Relaxed surfaces of Ag2ZnIn2S5 (Cm)

Miller indices refer to the conventional cell with roughly a = 21.2 Å, b = 4.0 Å, c = 5.9 Å, beta = 106.0°. A slab's termination, or an adsorbate's site, needn't be the most stable one. Unless it was free, the lattice is the bulk crystal's, which may come from another functional.

A (010) slab with H added as an adsorbate (8 Ag, 1 H, 8 In, 20 S and 4 Zn atoms), relaxed in r2SCAN with the first 20 atoms held:
41
Lattice="5.8508 0 0 0.0267 20.1406 0 0 0 20.3766" pbc="T T F"
S 4.389 10.105 5.698
S 4.397 14.113 5.658
S 4.23 2.137 5.898
S 4.221 6.382 5.927
S 4.12 18.145 5.957
In 5.495 12.073 6.424
Ag 5.379 0.077 6.515
Ag 5.336 4.229 6.48
Zn 5.347 8.22 6.492
In 5.354 16.189 6.458
S 1.568 0.053 7.942
In 2.958 2.065 7.942
S 1.557 4.139 7.942
In 2.863 6.215 7.942
S 1.267 8.105 7.942
Ag 2.92 10.058 7.942
S 1.524 12.204 7.942
Ag 2.891 14.322 7.942
S 1.467 16.436 7.942
Zn 2.937 18.349 7.942
S 4.582 10.158 9.893
S 4.591 14.238 9.901
S 4.253 18.288 9.92
S 4.322 6.282 10.028
Zn 5.854 8.201 10.002
In 0.134 12.165 10.041
Ag 0.178 0.117 10.083
S 4.391 2.176 10.055
Ag 0.13 4.259 10.07
In 0.027 16.383 10.087
In 2.106 6.02 11.246
Ag 2.687 9.698 11.324
Ag 2.66 14.595 11.397
Zn 2.544 18.386 11.426
In 2.531 2.067 11.587
S 1.824 12.206 11.902
S 1.07 8.082 12.052
S 1.39 16.538 12.096
S 1.504 0.035 12.322
S 1.401 3.998 12.488
H 0.898 12.255 12.879

A (010) slab with H added as an adsorbate (8 Ag, 1 H, 8 In, 20 S and 4 Zn atoms, net moment 1 μB), relaxed in r2SCAN with the first 20 atoms held:
41
Lattice="5.8508 0 0 0.0267 20.1406 0 0 0 20.3766" pbc="T T F"
S 4.389 10.105 5.698
S 4.397 14.113 5.658
S 4.23 2.137 5.898
S 4.221 6.382 5.927
S 4.12 18.145 5.957
In 5.495 12.073 6.424
Ag 5.379 0.077 6.515
Ag 5.336 4.229 6.48
Zn 5.347 8.22 6.492
In 5.354 16.189 6.458
S 1.568 0.053 7.942
In 2.958 2.065 7.942
S 1.557 4.139 7.942
In 2.863 6.215 7.942
S 1.267 8.105 7.942
Ag 2.92 10.058 7.942
S 1.524 12.204 7.942
Ag 2.891 14.322 7.942
S 1.467 16.436 7.942
Zn 2.937 18.349 7.942
S 4.617 10.157 9.838
S 4.6 14.229 9.861
S 4.298 18.264 9.884
S 4.374 2.169 10.025
Ag 0.031 4.344 10.004
S 4.298 6.355 9.974
Zn 0.036 8.139 10.005
Ag 0.139 0.134 10.091
In 0.183 12.149 10.145
In 0.035 16.325 10.112
Ag 2.668 9.918 11.283
Ag 2.585 14.296 11.398
Zn 2.58 18.393 11.392
In 2.463 2.176 11.53
S 1.198 8.104 11.96
S 1.67 12.13 12.026
S 1.528 16.471 12.003
In 2.877 6.294 12.118
S 1.392 4.214 12.175
S 1.538 0.069 12.253
H 3.98 6.308 13.432

A (010) slab with H added as an adsorbate (8 Ag, 1 H, 8 In, 20 S and 4 Zn atoms), relaxed in r2SCAN with the first 20 atoms held:
41
Lattice="5.8508 0 0 0.0267 20.1406 0 0 0 20.3766" pbc="T T F"
S 4.389 10.105 5.698
S 4.397 14.113 5.658
S 4.23 2.137 5.898
S 4.221 6.382 5.927
S 4.12 18.145 5.957
In 5.495 12.073 6.424
Ag 5.379 0.077 6.515
Ag 5.336 4.229 6.48
Zn 5.347 8.22 6.492
In 5.354 16.189 6.458
S 1.568 0.053 7.942
In 2.958 2.065 7.942
S 1.557 4.139 7.942
In 2.863 6.215 7.942
S 1.267 8.105 7.942
Ag 2.92 10.058 7.942
S 1.524 12.204 7.942
Ag 2.891 14.322 7.942
S 1.467 16.436 7.942
Zn 2.937 18.349 7.942
S 4.684 10.199 9.831
S 4.633 14.268 9.807
S 4.279 18.3 9.908
S 4.355 6.247 10.001
Zn 0.048 8.102 10.016
Ag 0.215 0.116 10.101
S 4.397 2.155 10.055
Ag 0.161 4.201 10.098
In 0.047 16.396 10.099
In 0.325 12.342 10.181
H 3.967 10.221 10.987
In 2.164 5.937 11.228
Ag 2.751 14.483 11.371
Zn 2.577 18.343 11.422
In 2.543 2.01 11.594
S 0.986 7.901 12.108
Ag 1.795 10.095 12.121
S 1.466 16.476 12.057
S 1.585 12.422 12.215
S 1.552 20.124 12.335
S 1.434 3.95 12.504

A (010) slab (8 Ag, 8 In, 20 S and 4 Zn atoms), relaxed in r2SCAN with the first 20 atoms held:
40
Lattice="5.8508 0 0 0.0267 20.1406 0 0 0 20.3766" pbc="T T F"
S 4.389 10.105 5.698
S 4.397 14.113 5.658
S 4.23 2.137 5.898
S 4.221 6.382 5.927
S 4.12 18.145 5.957
In 5.495 12.073 6.424
Ag 5.379 0.077 6.515
Ag 5.336 4.229 6.48
Zn 5.347 8.22 6.492
In 5.354 16.189 6.458
S 1.568 0.053 7.942
In 2.958 2.065 7.942
S 1.557 4.139 7.942
In 2.863 6.215 7.942
S 1.267 8.105 7.942
Ag 2.92 10.058 7.942
S 1.524 12.204 7.942
Ag 2.891 14.322 7.942
S 1.467 16.436 7.942
Zn 2.937 18.349 7.942
S 4.57 10.161 9.871
S 4.565 14.223 9.853
S 4.291 18.256 9.894
S 4.419 2.161 10.041
S 4.365 6.288 9.998
Zn 0.05 8.309 9.99
Ag 0.184 0.069 10.084
Ag 0.158 4.241 10.068
In 0.026 16.295 10.109
In 0.166 12.165 10.168
In 2.395 6.087 11.446
Ag 2.582 10.121 11.36
Ag 2.577 14.293 11.404
Zn 2.568 18.328 11.389
In 2.548 2.012 11.539
S 1.219 8.086 11.955
S 1.479 16.463 12.026
S 1.498 12.207 12.138
S 1.534 0.003 12.305
S 1.458 4.042 12.363

A (010) slab (8 Ag, 8 In, 20 S and 4 Zn atoms), relaxed in HSE06+D4 with the first 20 atoms held:
40
Lattice="5.8508 0 0 0.0267 20.1406 0 0 0 20.3766" pbc="T T F"
S 4.389 10.105 5.698
S 4.397 14.113 5.658
S 4.23 2.137 5.898
S 4.221 6.382 5.927
S 4.12 18.145 5.957
In 5.495 12.073 6.424
Ag 5.379 0.077 6.515
Ag 5.336 4.229 6.48
Zn 5.347 8.22 6.492
In 5.354 16.189 6.458
S 1.568 0.053 7.942
In 2.958 2.065 7.942
S 1.557 4.139 7.942
In 2.863 6.215 7.942
S 1.267 8.105 7.942
Ag 2.92 10.058 7.942
S 1.524 12.204 7.942
Ag 2.891 14.322 7.942
S 1.467 16.436 7.942
Zn 2.937 18.349 7.942
S 4.582 10.195 9.842
S 4.603 14.238 9.801
S 4.303 18.24 9.876
Ag 0.126 0.067 10.027
S 4.397 2.15 10.019
Ag 0.026 4.245 9.956
S 4.353 6.321 9.972
Zn 0.052 8.337 9.971
In 0.175 12.181 10.138
In 0.038 16.306 10.082
In 2.405 6.12 11.416
Ag 2.618 10.149 11.362
Ag 2.635 14.309 11.367
Zn 2.582 18.337 11.373
In 2.517 2.032 11.486
S 1.232 8.105 11.933
S 1.486 16.463 11.986
S 1.511 12.24 12.085
S 1.51 0.029 12.238
S 1.428 4.072 12.242

A (010) slab with H added as an adsorbate (8 Ag, 1 H, 8 In, 20 S and 4 Zn atoms, net moment 1 μB), relaxed in HSE06+D4 with the first 20 atoms held:
41
Lattice="5.8508 0 0 0.0267 20.1406 0 0 0 20.3766" pbc="T T F"
S 4.389 10.105 5.698
S 4.397 14.113 5.658
S 4.23 2.137 5.898
S 4.221 6.382 5.927
S 4.12 18.145 5.957
In 5.495 12.073 6.424
Ag 5.379 0.077 6.515
Ag 5.336 4.229 6.48
Zn 5.347 8.22 6.492
In 5.354 16.189 6.458
S 1.568 0.053 7.942
In 2.958 2.065 7.942
S 1.557 4.139 7.942
In 2.863 6.215 7.942
S 1.267 8.105 7.942
Ag 2.92 10.058 7.942
S 1.524 12.204 7.942
Ag 2.891 14.322 7.942
S 1.467 16.436 7.942
Zn 2.937 18.349 7.942
S 4.591 10.179 9.864
S 4.621 14.251 9.854
S 4.272 18.26 9.898
Ag 0.119 0.117 10.026
S 4.356 2.156 10.04
Ag 0.029 4.249 9.986
S 4.32 6.323 9.992
Zn 5.858 8.202 9.987
In 0.118 12.174 10.003
In 0.043 16.385 10.058
In 2.084 6.006 11.185
Ag 2.727 9.666 11.308
Ag 2.694 14.562 11.36
Zn 2.565 18.403 11.406
In 2.503 2.069 11.561
S 1.805 12.201 11.831
S 1.087 8.08 12.029
S 1.422 16.52 12.034
S 1.466 0.037 12.254
S 1.371 3.988 12.425
H 0.903 12.281 12.825
